Relaxed structures from a DFT study of these cases:
- tetrakis(dimethylamido)hafnium adsorbed on a full inhibitor layer of HCOOH (bound by HCOOH + OH* → CHO2* + H2O; 4.1 per nm²) on amorphous SiO2 with 4.1 OH per nm²
- the reaction [CHO2]* + Hf(NMe2)4 → NMe2* + [CHO2]Hf(NMe2)3 (Hf(NMe2)4 = tetrakis(dimethylamido)hafnium) at a full inhibitor layer of HCOOH (bound by HCOOH + OH* → CHO2* + H2O; 4.1 per nm²) on amorphous SiO2 with 4.1 OH per nm²
- tetrakis(dimethylamido)hafnium adsorbed on a full inhibitor layer of HCOOH (bound by HCOOH + OH* → CHO2* + H2O; 4.1 per nm²), less one molecule per cell, on amorphous SiO2 with 4.1 OH per nm²
- the reaction O-H* + Hf(NMe2)4 → O-Hf(NMe2)3* + HNMe2 (Hf(NMe2)4 = tetrakis(dimethylamido)hafnium) at a full inhibitor layer of HCOOH (bound by HCOOH + OH* → CHO2* + H2O; 4.1 per nm²), less one molecule per cell, on amorphous SiO2 with 4.1 OH per nm²
- the reaction [CHO2]* + Hf(NMe2)4 → NMe2* + [CHO2]Hf(NMe2)3 (Hf(NMe2)4 = tetrakis(dimethylamido)hafnium) at a full inhibitor layer of HCOOH (bound by HCOOH + OH* → CHO2* + H2O; 4.1 per nm²), less one molecule per cell, on amorphous SiO2 with 4.1 OH per nm²

They can include metastable forms and reference structures, such as a clean host or a free molecule. Learned potentials proposed many of the starting structures, and made any amorphous part.

A slab (C14H36HfN4O66Si29), relaxed in r2SCAN+rVV10 with the first 34 atoms held:
150
Lattice="12.0481 0 0 -0.1842 12.0409 0 0 0 30" pbc="T T F"
H 6.495 8.504 6
H 1.397 2.37 6.221
H 5.891 4.253 6.189
H 11.44 11.547 6.236
O 0.269 11.591 6.618
O 0.771 2.226 6.933
O 8.161 3.645 7.092
H 10.633 4.226 7.212
Si 6.606 3.958 7.436
Si 6.571 8.685 7.449
Si 0.771 0.764 7.654
O 7.192 10.182 7.744
H 2.94 4.14 7.884
Si 9.444 3.98 8.027
O 5.941 2.668 8.148
O 7.549 7.546 8.092
O 5.076 8.57 8.086
O 2.237 0.405 8.21
O 6.488 5.182 8.481
O 9.145 0.083 8.704
O 11.695 0.874 8.784
O 9.067 5.368 8.81
O 3.884 10.753 8.875
O 9.703 2.679 8.951
Si 7.654 6.183 8.968
Si 7.948 10.878 9.001
Si 3.326 0.06 9.346
Si 10.2 1.178 9.301
Si 4.285 9.267 9.312
O 8.806 9.659 9.647
O 2.968 8.441 9.835
O 6.863 11.426 10.101
O 5.329 9.28 10.562
O 2.308 11.819 10.685
Si 3.016 4.3 9.329
O 3.033 5.897 9.455
O 4.47 1.162 9.655
Si 5.357 2.512 9.656
O 4.38 3.742 9.99
O 1.801 3.623 10.16
O 7.332 6.428 10.537
Si 2.857 7.022 10.567
O 6.545 2.616 10.756
O 10.333 1.099 10.905
Si 9.175 9.475 11.226
O 1.403 6.805 11.252
O 11.724 3.283 11.533
O 10.647 10.024 11.523
O 4.127 7.034 11.588
O 9.037 3.192 11.738
Si 1.29 3.329 11.672
O 9.002 7.959 11.749
Si 7.094 11.495 11.706
Si 10.444 2.38 11.9
Si 4.975 8.396 11.921
Si 7.603 2.453 11.965
Si 7.676 7.054 11.983
Si 1.982 0.301 12.127
O 7.937 0.873 12.069
O 8.137 10.348 12.093
O 1.955 1.938 12.209
O 0.282 11.85 12.298
O 6.402 7.925 12.527
O 1.644 4.605 12.648
Si 1.132 6.154 12.711
O 5.824 11.326 12.699
Si 11.392 10.659 12.808
O 4.004 9.243 12.893
O 7.997 5.935 13.108
O 2.729 11.593 13.219
O 11.641 6.237 13.255
O 10.699 1.869 13.405
O 7.073 2.863 13.432
O 0.229 9.425 13.364
O 1.886 7.204 13.715
O 10.316 11.3 13.875
Si 3.343 10.288 13.95
Si 5.859 11.413 14.338
Si 10.192 0.755 14.444
Si 1.126 8.517 14.354
H 5.519 6.258 14.609
Si 8.469 5.803 14.651
O 6.096 0.89 14.812
O 8.671 1.123 14.829
Si 7.281 1.987 14.798
Si 11.284 6.563 14.821
O 7.173 10.511 14.783
O 9.123 4.29 14.883
O 2.29 9.484 14.894
O 4.522 10.764 14.934
O 9.703 6.822 14.952
O 0.975 0.258 15.267
O 0.055 7.856 15.391
O 5.602 4.485 15.454
H 4.795 8.19 15.48
O 11.844 5.233 15.612
C 5.885 5.82 15.551
O 7.271 6.111 15.691
H 3.342 6.184 15.755
O 10.979 0.964 15.892
C 7.692 10.519 16.028
C 0.244 0.743 16.086
O 7.166 2.892 16.12
H 8.606 9.91 16.059
H 9.882 2.954 16.218
C 9.494 3.972 16.158
C 5.298 7.952 16.425
H 6.338 8.261 16.385
H 5.149 2.839 16.529
C 5.966 3.573 16.547
C 3.814 6.086 16.742
N 5.231 6.503 16.69
C 0.272 5.067 16.87
O 7.222 11.109 16.956
H 0.547 1.062 17.089
O 9.446 4.738 17.077
H 3.734 5.056 17.08
O 0.679 4.011 17.245
H 4.808 8.5 17.228
H 3.295 6.731 17.448
H 0.251 5.984 17.478
O 6.157 4.15 17.691
H 8.983 8.644 17.717
H 9.161 6.883 17.85
C 8.845 7.779 18.385
Hf 6.5 5.848 18.798
N 7.481 7.653 18.85
H 7.119 9.739 19.006
H 7.572 2.877 19.089
H 4.185 7.799 19.226
H 9.539 7.928 19.229
H 9.227 3.245 19.61
C 7.09 8.824 19.613
C 8.161 3.381 19.853
N 7.822 4.786 19.926
H 2.947 6.716 19.89
C 3.971 7.098 20.039
H 6.082 8.715 20.015
N 4.944 6.032 20.089
H 7.767 8.983 20.469
H 9.716 5.358 20.685
H 7.985 2.879 20.816
C 8.644 5.442 20.926
H 8.394 6.501 21.006
H 3.962 7.685 20.97
H 3.682 4.659 21.092
H 5.422 4.342 21.231
C 4.67 5.13 21.192
H 8.502 4.985 21.917
H 4.683 5.662 22.155

A slab (C14H36HfN4O66Si29), relaxed in r2SCAN+rVV10 with the first 34 atoms held:
150
Lattice="12.0481 0 0 -0.1842 12.0409 0 0 0 30" pbc="T T F"
H 6.495 8.504 6
H 1.397 2.37 6.221
H 5.891 4.253 6.189
H 11.44 11.547 6.236
O 0.269 11.591 6.618
O 0.771 2.226 6.933
O 8.161 3.645 7.092
H 10.633 4.226 7.212
Si 6.606 3.958 7.436
Si 6.571 8.685 7.449
Si 0.771 0.764 7.654
O 7.192 10.182 7.744
H 2.94 4.14 7.884
Si 9.444 3.98 8.027
O 5.941 2.668 8.148
O 7.549 7.546 8.092
O 5.076 8.57 8.086
O 2.237 0.405 8.21
O 6.488 5.182 8.481
O 9.145 0.083 8.704
O 11.695 0.874 8.784
O 9.067 5.368 8.81
O 3.884 10.753 8.875
O 9.703 2.679 8.951
Si 7.654 6.183 8.968
Si 7.948 10.878 9.001
Si 3.326 0.06 9.346
Si 10.2 1.178 9.301
Si 4.285 9.267 9.312
O 8.806 9.659 9.647
O 2.968 8.441 9.835
O 6.863 11.426 10.101
O 5.329 9.28 10.562
O 2.308 11.819 10.685
Si 3.004 4.298 9.328
O 3.018 5.895 9.436
O 4.472 1.163 9.658
Si 5.356 2.518 9.664
O 4.37 3.744 9.986
O 1.791 3.62 10.165
O 7.316 6.426 10.531
Si 2.862 7.015 10.557
O 6.518 2.636 10.804
O 10.306 1.081 10.908
Si 9.21 9.478 11.216
O 1.414 6.79 11.252
O 11.713 3.241 11.544
O 10.694 9.993 11.517
O 4.146 7.013 11.558
Si 1.28 3.308 11.674
O 8.999 7.962 11.721
Si 7.103 11.473 11.706
O 9.022 3.171 11.776
Si 10.428 2.349 11.921
Si 4.959 8.391 11.906
Si 7.577 2.457 12.016
Si 7.656 7.086 11.957
Si 1.998 0.282 12.141
O 7.874 0.871 12.112
O 8.201 10.379 12.083
O 1.96 1.922 12.205
O 0.304 11.825 12.343
O 6.402 7.977 12.505
O 1.618 4.582 12.656
Si 1.135 6.14 12.71
O 5.853 11.204 12.698
O 3.947 9.221 12.845
Si 11.412 10.62 12.829
O 7.952 5.998 13.123
O 11.636 6.246 13.232
O 2.749 11.587 13.248
O 10.677 1.839 13.428
O 0.237 9.372 13.378
O 7.105 2.852 13.524
O 1.901 7.163 13.721
O 10.299 11.263 13.852
Si 3.347 10.249 13.95
Si 5.904 11.281 14.334
Si 1.152 8.476 14.369
Si 10.211 0.704 14.47
Si 8.27 6.272 14.682
O 6.123 0.776 14.766
Si 7.291 1.876 14.82
Si 11.193 6.639 14.755
O 9.661 7.095 14.781
O 7.22 10.401 14.807
O 8.693 1.067 14.884
H 2.021 1.686 14.94
O 5.415 5.887 14.853
O 2.317 9.434 14.902
O 4.565 10.64 14.923
H 3.626 2.389 14.987
H 2.218 3.406 15.304
C 5.824 6.902 15.34
O 7.131 7.241 15.388
O 0.085 7.797 15.402
O 0.596 11.657 15.431
C 2.64 2.415 15.485
O 8.466 4.844 15.465
O 11.415 5.242 15.61
H 5.204 7.681 15.804
O 11.02 0.867 15.904
C 7.569 10.303 16.113
C 0.138 0.271 16.209
O 7.118 2.686 16.218
H 8.455 9.666 16.225
H 5.09 3.094 16.345
H 2.945 0.033 16.565
C 0.199 5.002 16.621
H 3.485 5.213 16.585
H 4.474 0.891 16.737
C 6.076 3.395 16.726
C 8.893 4.848 16.769
N 2.736 2.119 16.896
O 0.459 3.868 16.936
H 2.786 6.787 17.017
O 6.981 10.844 17.002
C 3.436 0.859 17.099
H 9.038 3.827 17.126
H 0.624 5.878 17.125
H 0.428 0.47 17.246
O 9.104 5.848 17.387
C 3.324 5.905 17.418
O 6.257 4.249 17.539
H 4.318 6.256 17.736
H 11.227 2.214 18.115
H 3.475 0.596 18.157
N 2.609 5.273 18.498
Hf 2.187 3.269 18.555
C 11.257 2.324 19.199
H 1.757 7.046 19.295
H 10.452 3.022 19.482
H 10.997 1.351 19.649
C 2.369 6.18 19.599
N 0.5 2.796 19.65
N 3.568 2.702 19.946
H 4.795 4.403 19.902
H 3.308 6.58 20.01
H 5.656 2.897 20.236
H 2.557 0.896 20.329
H 4.327 0.772 20.401
C 4.719 3.445 20.416
H 1.84 5.672 20.409
C 3.469 1.425 20.624
C 0.487 2.951 21.094
H 11.779 3.685 21.413
H 1.46 3.288 21.457
H 4.661 3.633 21.5
H 0.249 2.005 21.604
H 3.434 1.551 21.717

A slab (C14H36HfN4O66Si29), relaxed in r2SCAN+rVV10 with the first 34 atoms held:
150
Lattice="12.0481 0 0 -0.1842 12.0409 0 0 0 30" pbc="T T F"
H 6.495 8.504 6
H 1.397 2.37 6.221
H 5.891 4.253 6.189
H 11.44 11.547 6.236
O 0.269 11.591 6.618
O 0.771 2.226 6.933
O 8.161 3.645 7.092
H 10.633 4.226 7.212
Si 6.606 3.958 7.436
Si 6.571 8.685 7.449
Si 0.771 0.764 7.654
O 7.192 10.182 7.744
H 2.94 4.14 7.884
Si 9.444 3.98 8.027
O 5.941 2.668 8.148
O 7.549 7.546 8.092
O 5.076 8.57 8.086
O 2.237 0.405 8.21
O 6.488 5.182 8.481
O 9.145 0.083 8.704
O 11.695 0.874 8.784
O 9.067 5.368 8.81
O 3.884 10.753 8.875
O 9.703 2.679 8.951
Si 7.654 6.183 8.968
Si 7.948 10.878 9.001
Si 3.326 0.06 9.346
Si 10.2 1.178 9.301
Si 4.285 9.267 9.312
O 8.806 9.659 9.647
O 2.968 8.441 9.835
O 6.863 11.426 10.101
O 5.329 9.28 10.562
O 2.308 11.819 10.685
Si 2.999 4.292 9.326
O 2.993 5.888 9.446
O 4.469 1.165 9.659
Si 5.354 2.52 9.665
O 4.368 3.747 9.984
O 1.787 3.588 10.143
O 7.324 6.426 10.535
Si 2.854 7.017 10.559
O 6.506 2.635 10.814
O 10.314 1.086 10.906
Si 9.209 9.478 11.215
O 1.405 6.812 11.26
O 11.713 3.256 11.546
O 10.693 10.004 11.513
O 4.145 7.011 11.553
O 9.011 3.181 11.749
Si 1.282 3.308 11.66
O 9.002 7.965 11.724
Si 7.105 11.473 11.708
Si 10.419 2.364 11.907
Si 4.959 8.387 11.905
Si 7.576 2.456 12.018
Si 7.658 7.086 11.964
Si 2.01 0.286 12.14
O 7.877 0.871 12.107
O 8.211 10.385 12.086
O 1.954 1.921 12.209
O 0.33 11.805 12.381
O 6.402 7.98 12.503
O 1.66 4.59 12.614
Si 1.161 6.139 12.715
O 5.865 11.195 12.711
O 3.939 9.216 12.842
Si 11.407 10.61 12.832
O 7.951 6.011 13.141
O 2.771 11.603 13.249
O 11.677 6.191 13.28
O 10.645 1.851 13.407
O 0.202 9.351 13.402
O 7.125 2.839 13.534
O 1.929 7.18 13.712
Si 3.357 10.253 13.942
O 10.359 11.28 13.894
Si 1.152 8.467 14.373
Si 5.922 11.27 14.352
Si 10.237 0.73 14.486
H 3.474 3.05 14.727
Si 8.287 6.286 14.699
O 6.127 0.77 14.776
Si 7.307 1.86 14.833
Si 11.224 6.594 14.799
O 9.699 7.071 14.788
O 7.238 10.404 14.834
O 8.709 1.051 14.912
H 1.725 3.252 14.852
O 2.278 9.491 14.89
O 4.571 10.627 14.924
O 5.356 6.035 14.955
C 2.665 3.325 15.427
O 7.18 7.277 15.417
O 0.131 7.754 15.424
O 8.45 4.855 15.48
C 5.86 6.997 15.46
H 1.766 0.85 15.566
H 3.53 0.776 15.738
H 2.828 4.376 15.691
O 11.386 5.216 15.694
O 11.229 1.058 15.761
H 5.324 7.777 16.018
C 2.604 1.086 16.243
O 7.128 2.68 16.222
C 7.549 10.33 16.161
H 8.451 9.732 16.317
H 5.081 2.977 16.401
N 2.637 2.487 16.597
C 6.062 3.361 16.72
C 0.21 4.931 16.663
C 8.865 4.859 16.79
C 11.215 0.325 16.897
H 0.959 5.702 16.881
O 6.9 10.865 17.011
O 10.332 11.399 17.041
H 2.499 0.457 17.135
H 9.01 3.837 17.145
O 0.164 3.877 17.249
O 9.064 5.858 17.412
O 6.223 4.273 17.473
H 11.917 0.745 17.636
H 4.756 1.161 17.981
H 3.45 6.707 18.364
Hf 2.164 3.073 18.52
H 4.293 5.167 18.615
N 2.212 5.09 18.948
H 0.998 6.836 18.92
C 4.874 1.448 19.028
C 3.481 5.795 18.986
H 5.878 1.883 19.152
H 11.172 3.236 19.304
H 10.696 1.536 19.419
N 0.743 1.89 19.446
N 3.839 2.366 19.435
H 0.197 5.367 19.505
C 1.149 5.904 19.494
H 4.86 0.522 19.625
H 0.21 11.858 19.74
C 11.432 2.282 19.765
H 2.09 0.332 19.874
H 3.741 6.116 20.006
C 1.06 0.624 20.086
H 1.364 6.212 20.528
C 3.996 2.747 20.827
H 11.285 2.382 20.85
H 4.958 3.251 21.001
H 3.204 3.439 21.134
H 0.944 0.681 21.178
H 3.953 1.875 21.498

A slab (C6H12O66Si29), relaxed in r2SCAN+rVV10 with the first 34 atoms held:
113
Lattice="12.0481 0 0 -0.1842 12.0409 0 0 0 25" pbc="T T F"
H 6.495 8.504 6
H 1.397 2.37 6.221
H 5.891 4.253 6.189
H 11.44 11.547 6.235
O 0.269 11.591 6.618
O 0.771 2.226 6.933
O 8.161 3.645 7.092
H 10.633 4.226 7.212
Si 6.606 3.958 7.436
Si 6.571 8.685 7.449
Si 0.771 0.764 7.654
O 7.192 10.182 7.744
H 2.94 4.14 7.884
Si 9.444 3.98 8.027
O 5.941 2.668 8.148
O 7.549 7.546 8.092
O 5.076 8.57 8.086
O 2.237 0.405 8.21
O 6.488 5.182 8.481
O 9.145 0.083 8.704
O 11.695 0.874 8.784
O 9.067 5.368 8.81
O 3.884 10.753 8.875
O 9.703 2.679 8.951
Si 7.654 6.183 8.968
Si 7.948 10.878 9.001
Si 3.326 0.06 9.347
Si 10.2 1.178 9.301
Si 4.285 9.267 9.312
O 8.806 9.659 9.647
O 2.968 8.441 9.835
O 6.863 11.426 10.101
O 5.329 9.28 10.562
O 2.308 11.819 10.685
Si 3.004 4.296 9.327
O 3.017 5.894 9.433
O 4.473 1.163 9.657
Si 5.355 2.518 9.663
O 4.371 3.745 9.986
O 1.792 3.61 10.158
O 7.319 6.421 10.535
Si 2.861 7.013 10.554
O 6.517 2.637 10.803
O 10.312 1.088 10.908
Si 9.202 9.477 11.218
O 1.415 6.783 11.25
O 11.72 3.253 11.549
O 10.682 9.996 11.526
O 4.147 7.012 11.553
Si 1.29 3.307 11.673
O 8.996 7.962 11.722
Si 7.1 11.475 11.706
O 9.022 3.178 11.761
Si 10.432 2.362 11.913
Si 4.958 8.388 11.906
Si 7.582 2.457 12.007
Si 7.655 7.084 11.961
Si 2 0.282 12.142
O 7.878 0.872 12.104
O 8.198 10.382 12.088
O 1.959 1.919 12.208
O 0.313 11.801 12.323
O 6.401 7.977 12.504
O 1.659 4.578 12.646
Si 1.163 6.131 12.714
O 5.847 11.212 12.697
Si 11.414 10.615 12.829
O 3.951 9.21 12.859
O 7.953 6.009 13.139
O 2.764 11.584 13.233
O 11.675 6.202 13.263
O 10.665 1.854 13.421
O 0.212 9.362 13.403
O 7.117 2.844 13.52
O 1.928 7.181 13.702
Si 3.345 10.252 13.947
O 10.368 11.278 13.907
Si 5.898 11.283 14.335
Si 1.153 8.464 14.37
Si 10.232 0.729 14.483
Si 8.296 6.297 14.692
O 6.12 0.776 14.774
Si 7.302 1.861 14.811
Si 11.238 6.577 14.793
O 9.711 7.067 14.788
O 7.216 10.401 14.792
O 8.696 1.041 14.88
O 2.283 9.474 14.9
O 4.557 10.644 14.929
O 5.394 6.035 14.952
O 1.058 0.677 15.173
C 5.876 7.029 15.414
O 7.197 7.31 15.396
O 0.126 7.756 15.42
O 8.427 4.868 15.49
O 11.442 5.188 15.642
O 11.007 0.954 15.926
H 5.319 7.836 15.907
H 5.147 3.274 15.963
C 0.294 0.933 16.064
C 7.612 10.314 16.085
O 7.111 2.683 16.206
H 8.513 9.694 16.167
C 6.048 3.44 16.573
C -0.02 4.942 16.842
C 8.851 4.867 16.793
O 7.046 10.846 16.993
H 0.584 1.178 17.091
H 8.95 3.845 17.162
O 0.064 3.836 17.276
H 0.354 5.847 17.341
O 9.096 5.864 17.403
O 6.117 4.205 17.484

A slab (C6H12O66Si29), relaxed in r2SCAN+rVV10 with the first 34 atoms held:
113
Lattice="12.0481 0 0 -0.1842 12.0409 0 0 0 25" pbc="T T F"
H 6.495 8.504 6
H 1.397 2.37 6.221
H 5.891 4.253 6.189
H 11.44 11.547 6.235
O 0.269 11.591 6.618
O 0.771 2.226 6.933
O 8.161 3.645 7.092
H 10.633 4.226 7.212
Si 6.606 3.958 7.436
Si 6.571 8.685 7.449
Si 0.771 0.764 7.654
O 7.192 10.182 7.744
H 2.94 4.14 7.884
Si 9.444 3.98 8.027
O 5.941 2.668 8.148
O 7.549 7.546 8.092
O 5.076 8.57 8.086
O 2.237 0.405 8.21
O 6.488 5.182 8.481
O 9.145 0.083 8.704
O 11.695 0.874 8.784
O 9.067 5.368 8.81
O 3.884 10.753 8.875
O 9.703 2.679 8.951
Si 7.654 6.183 8.968
Si 7.948 10.878 9.001
Si 3.326 0.06 9.347
Si 10.2 1.178 9.301
Si 4.285 9.267 9.312
O 8.806 9.659 9.647
O 2.968 8.441 9.835
O 6.863 11.426 10.101
O 5.329 9.28 10.562
O 2.308 11.819 10.685
Si 3.009 4.3 9.327
O 3.031 5.896 9.442
O 4.473 1.161 9.655
Si 5.353 2.515 9.656
O 4.373 3.743 9.989
O 1.795 3.619 10.158
O 7.318 6.434 10.526
Si 2.861 7.018 10.559
O 6.53 2.63 10.774
O 10.316 1.097 10.908
O 1.406 6.786 11.24
Si 9.196 9.482 11.221
O 11.718 3.272 11.534
O 10.667 10.024 11.529
O 4.137 7.022 11.573
Si 1.288 3.316 11.67
O 9.007 7.965 11.728
Si 7.097 11.48 11.708
O 9.021 3.184 11.764
Si 10.436 2.376 11.907
Si 4.967 8.393 11.921
Si 7.583 2.456 11.985
Si 7.672 7.075 11.957
Si 1.995 0.286 12.14
O 7.892 0.874 12.097
O 8.176 10.368 12.093
O 1.952 1.926 12.207
O 0.302 11.819 12.323
O 6.406 7.94 12.514
O 1.651 4.59 12.646
Si 1.145 6.143 12.705
O 5.849 11.241 12.711
Si 11.394 10.644 12.835
O 3.972 9.233 12.868
O 8.01 5.941 13.064
O 2.755 11.587 13.227
O 11.657 6.206 13.26
O 10.687 1.878 13.416
O 0.179 9.385 13.415
O 7.051 2.859 13.468
O 1.899 7.198 13.694
O 10.33 11.314 13.898
Si 3.344 10.261 13.957
Si 5.883 11.305 14.349
Si 1.134 8.487 14.368
Si 10.209 0.767 14.473
Si 8.399 6.003 14.63
O 6.125 0.795 14.799
Si 7.262 1.925 14.788
Si 11.275 6.548 14.815
O 7.167 10.384 14.834
O 8.68 1.134 14.86
O 9.711 6.912 14.887
O 2.266 9.491 14.892
O 4.531 10.704 14.943
O 8.808 4.466 15.082
O 0.999 0.487 15.22
H 5.617 5.385 15.195
C 5.841 6.447 15.381
O 7.174 6.712 15.441
O 0.106 7.777 15.418
O 5.022 7.295 15.544
O 11.612 5.173 15.645
O 10.973 0.988 15.926
C 0.253 0.848 16.089
O 6.96 2.853 16.1
C 7.57 10.327 16.123
H 8.311 9.529 16.257
C 9.187 4.254 16.38
H 9.602 3.248 16.504
C 0.32 4.904 16.739
O 7.177 11.059 16.985
H 0.551 1.105 17.11
O 0.411 3.798 17.171
O 9.093 5.081 17.235
H 0.823 5.789 17.155
C 6.312 2.478 17.255
H 6.258 1.389 17.389
O 5.885 3.295 18.002

A slab (C14H36HfN4O66Si29), relaxed in r2SCAN+rVV10 with the first 34 atoms held:
150
Lattice="12.0481 0 0 -0.1842 12.0409 0 0 0 30" pbc="T T F"
H 6.495 8.504 6
H 1.397 2.37 6.221
H 5.891 4.253 6.189
H 11.44 11.547 6.236
O 0.269 11.591 6.618
O 0.771 2.226 6.933
O 8.161 3.645 7.092
H 10.633 4.226 7.212
Si 6.606 3.958 7.436
Si 6.571 8.685 7.449
Si 0.771 0.764 7.654
O 7.192 10.182 7.744
H 2.94 4.14 7.884
Si 9.444 3.98 8.027
O 5.941 2.668 8.148
O 7.549 7.546 8.092
O 5.076 8.57 8.086
O 2.237 0.405 8.21
O 6.488 5.182 8.481
O 9.145 0.083 8.704
O 11.695 0.874 8.784
O 9.067 5.368 8.81
O 3.884 10.753 8.875
O 9.703 2.679 8.951
Si 7.654 6.183 8.968
Si 7.948 10.878 9.001
Si 3.326 0.06 9.346
Si 10.2 1.178 9.301
Si 4.285 9.267 9.312
O 8.806 9.659 9.647
O 2.968 8.441 9.835
O 6.863 11.426 10.101
O 5.329 9.28 10.562
O 2.308 11.819 10.685
Si 3 4.3 9.331
O 2.989 5.896 9.459
O 4.47 1.167 9.659
Si 5.353 2.523 9.661
O 4.372 3.753 9.984
O 1.796 3.607 10.17
O 7.319 6.443 10.521
Si 2.849 7.024 10.576
O 6.521 2.65 10.793
O 10.313 1.091 10.908
Si 9.208 9.478 11.214
O 1.405 6.805 11.291
O 11.718 3.263 11.545
O 10.693 10.002 11.492
O 4.141 7.017 11.569
Si 1.286 3.309 11.681
O 9.017 7.966 11.727
Si 7.105 11.475 11.708
O 9.026 3.173 11.784
Si 10.438 2.361 11.917
Si 4.979 8.385 11.914
Si 7.579 2.462 12.002
Si 7.686 7.067 11.958
Si 2.006 0.285 12.142
O 7.876 0.878 12.088
O 8.203 10.381 12.087
O 1.96 1.924 12.222
O 0.313 11.817 12.309
O 6.421 7.947 12.5
O 1.637 4.583 12.665
Si 1.135 6.137 12.745
O 5.866 11.221 12.723
Si 11.426 10.615 12.796
O 3.979 9.214 12.872
O 8.039 5.917 13.033
O 2.774 11.583 13.226
O 11.658 6.187 13.333
O 0.246 9.366 13.344
O 10.716 1.837 13.415
O 7.069 2.845 13.502
O 1.906 7.165 13.755
O 10.348 11.251 13.858
Si 3.354 10.255 13.953
H 5.647 5.653 14.068
Si 10.233 0.701 14.442
Si 1.138 8.487 14.369
Si 5.901 11.294 14.359
Si 8.324 6.031 14.632
O 6.123 0.784 14.82
O 8.694 1.042 14.79
Si 7.299 1.875 14.792
Si 11.216 6.596 14.863
O 9.652 6.948 14.926
H 4.962 7.044 14.922
O 2.286 9.475 14.895
O 7.21 10.415 14.851
O 4.556 10.661 14.942
O 8.925 4.486 15.009
C 5.631 6.18 15.023
O 0.974 0.206 15.237
N 6.968 6.627 15.397
O 0.065 7.842 15.409
O 11.492 5.292 15.83
H 5.218 5.503 15.778
O 10.983 0.878 15.904
H 1.502 5.15 15.891
C 0.242 0.62 16.095
C 0.572 4.592 16.087
H 8.649 9.862 16.146
C 7.76 10.503 16.082
O 7.19 2.734 16.169
C 9.141 4.228 16.295
H 9.709 3.311 16.478
O 0.534 3.475 16.503
H 6.362 8.247 16.573
C 6.994 7.356 16.658
H 8.01 7.661 16.904
O 7.341 11.193 16.966
H 0.538 0.829 17.127
O 8.751 4.967 17.176
H 6.047 1.546 17.417
C 6.836 2.296 17.406
H 6.629 6.744 17.485
O 5.043 3.724 17.593
H 10.49 6.343 18.171
O 7.497 2.596 18.374
H 9.706 7.922 18.4
H 11.201 1.885 18.466
C 5.234 4.54 18.498
H 9.492 1.492 18.73
O 6.363 4.961 18.92
C 10.086 7.025 18.922
H 4.356 4.987 19.005
C 10.362 1.976 19.172
H 0.102 3.905 19.331
N 10.105 3.363 19.49
Hf 8.367 4.47 19.486
H 10.93 7.368 19.544
N 9.068 6.385 19.719
C 11.316 3.947 20.049
H 10.643 1.402 20.071
H 11.155 4.986 20.335
H 8.149 8.2 20.306
C 8.588 7.289 20.745
H 11.643 3.4 20.947
H 5.98 5.213 21.317
N 7.722 4.031 21.37
H 7.826 6.812 21.36
H 9.402 7.614 21.412
H 9.325 2.764 21.863
C 6.51 4.535 21.985
C 8.415 3.164 22.307
H 5.826 3.716 22.253
H 7.78 2.318 22.61
H 6.73 5.08 22.916
H 8.688 3.703 23.227

A slab (C7H17NO64Si29), relaxed in r2SCAN+rVV10 with the first 34 atoms held:
118
Lattice="12.0481 0 0 -0.1842 12.0409 0 0 0 30" pbc="T T F"
H 6.495 8.504 6
H 1.397 2.37 6.221
H 5.891 4.253 6.189
H 11.44 11.547 6.235
O 0.269 11.591 6.618
O 0.771 2.226 6.933
O 8.161 3.645 7.092
H 10.633 4.226 7.212
Si 6.606 3.958 7.436
Si 6.571 8.685 7.449
Si 0.771 0.764 7.654
O 7.192 10.182 7.744
H 2.94 4.14 7.884
Si 9.444 3.98 8.027
O 5.941 2.668 8.148
O 7.549 7.546 8.092
O 5.076 8.57 8.086
O 2.237 0.405 8.21
O 6.488 5.182 8.481
O 9.145 0.083 8.704
O 11.695 0.874 8.784
O 9.067 5.368 8.81
O 3.884 10.753 8.875
O 9.703 2.679 8.951
Si 7.654 6.183 8.968
Si 7.948 10.878 9.001
Si 3.326 0.06 9.346
Si 10.2 1.178 9.301
Si 4.285 9.267 9.312
O 8.806 9.659 9.647
O 2.968 8.441 9.835
O 6.863 11.426 10.101
O 5.329 9.28 10.562
O 2.308 11.819 10.685
Si 3.009 4.3 9.328
O 3.023 5.896 9.447
O 4.471 1.162 9.656
Si 5.352 2.516 9.655
O 4.375 3.745 9.989
O 1.798 3.615 10.16
O 7.324 6.437 10.527
Si 2.86 7.019 10.563
O 6.532 2.626 10.77
O 10.319 1.097 10.907
Si 9.188 9.475 11.222
O 1.409 6.797 11.253
O 11.72 3.272 11.53
O 10.659 10.026 11.524
O 4.139 7.02 11.572
Si 1.288 3.318 11.671
O 9.011 7.961 11.735
Si 7.098 11.483 11.707
O 9.023 3.185 11.759
Si 10.437 2.378 11.903
Si 4.982 8.384 11.916
Si 7.587 2.454 11.976
Si 7.685 7.055 11.971
Si 1.993 0.29 12.136
O 7.907 0.873 12.087
O 8.164 10.361 12.093
O 1.956 1.929 12.212
O 0.297 11.831 12.313
O 6.416 7.934 12.511
O 1.643 4.593 12.647
Si 1.134 6.144 12.712
O 5.845 11.275 12.716
Si 11.399 10.646 12.819
O 3.994 9.222 12.881
O 8.028 5.91 13.054
O 2.75 11.579 13.223
O 11.642 6.225 13.251
O 10.695 1.871 13.409
O 0.211 9.4 13.385
O 7.042 2.845 13.457
O 1.892 7.188 13.716
O 10.337 11.302 13.894
Si 3.345 10.258 13.95
H 5.679 5.597 14.143
Si 1.124 8.49 14.363
Si 5.882 11.328 14.353
Si 10.214 0.759 14.458
Si 8.379 5.923 14.645
O 6.129 0.807 14.843
O 8.682 1.116 14.842
Si 7.276 1.933 14.783
Si 11.259 6.548 14.812
O 7.18 10.414 14.816
O 8.987 4.369 14.927
O 9.691 6.861 14.935
O 2.279 9.474 14.892
O 4.535 10.7 14.941
C 5.693 6.064 15.128
H 5.047 6.95 15.094
O 1.006 0.452 15.228
O 0.064 7.812 15.4
N 7.048 6.444 15.511
O 11.739 5.187 15.604
O 10.98 0.987 15.911
H 5.273 5.356 15.851
C 0.261 0.851 16.08
O 7.027 2.895 16.081
H 8.529 9.694 16.12
C 7.683 10.392 16.066
C 9.362 4.096 16.194
H 9.794 3.093 16.281
C 0.197 4.981 16.843
C 7.115 6.995 16.858
H 6.467 7.877 16.924
O 7.27 11.048 16.979
H 0.559 1.153 17.089
O 9.262 4.87 17.106
H 8.135 7.285 17.104
O 0.448 3.884 17.236
C 6.452 2.569 17.279
H 6.359 1.485 17.439
H 0.353 5.906 17.416
H 6.785 6.262 17.6
O 6.112 3.413 18.044
